Relaxed structures: Na2Zn3Te4

Biaxial strain was applied to Na2Zn3Te4 in the (111) plane. Positive strain is tensile. Indices refer to the conventional cell of the ordered crystal (P-43m). The atoms and the rest of the lattice relaxed, so that the only stress is the imposed one.

Na2Zn3Te4 (P-43m), relaxed in LDA (VASP):
{"group": "P-43m", "cell": {"a": 6.346}, "sites": [["Na", "1a", 0, 0, 0], ["Na", "1b", 0.5, 0.5, 0.5], ["Te", "4e", 0.2475, 0.2475, 0.2475], ["Zn", "3d", 0, 0, 0.5]]}

Na2Zn3Te4 (P-43m), -0.5% biaxial strain in the (111) plane, relaxed in LDA (VASP):
{"group": "R3m", "cell": {"a": 8.93, "c": 11.067}, "sites": [["Na", "3a", 0, 0, 0.0002], ["Na", "3a", 0, 0, 0.4954], ["Te", "3a", 0, 0, 0.2457], ["Te", "9b", 0.1674, 0.3348, 0.5857], ["Zn", "9b", 0.0011, 0.5005, 0.5005]]}

Na2Zn3Te4 (P-43m), +0.5% biaxial strain in the (111) plane, relaxed in LDA (VASP):
{"group": "R3m", "cell": {"a": 9.02, "c": 10.908}, "sites": [["Na", "3a", 0, 0, 0.0001], ["Na", "3a", 0, 0, 0.4946], ["Te", "3a", 0, 0, 0.7505], ["Te", "9b", 0.0054, 0.5027, 0.751], ["Zn", "9b", 0.0011, 0.5006, 0.5006]]}

Na2Zn3Te4 (P-43m), +1% biaxial strain in the (111) plane, relaxed in LDA (VASP):
{"group": "R3m", "cell": {"a": 9.064, "c": 10.814}, "sites": [["Na", "3a", 0, 0, 0.0001], ["Na", "3a", 0, 0, 0.4879], ["Te", "3a", 0, 0, 0.748], ["Te", "9b", 0.0075, 0.5038, 0.7532], ["Zn", "9b", 0.0025, 0.5013, 0.5015]]}

Na2Zn3Te4 (P-43m), +1% biaxial strain in the (111) plane, other dimensions held, relaxed in LDA (VASP):
{"group": "R3m", "cell": {"a": 9.064, "c": 10.992}, "sites": [["Na", "3a", 0, 0, 0.0003], ["Na", "3a", 0, 0, 0.4962], ["Te", "3a", 0, 0, 0.7517], ["Te", "9b", 0.0054, 0.5027, 0.7502], ["Zn", "9b", 0.0008, 0.5004, 0.5004]]}
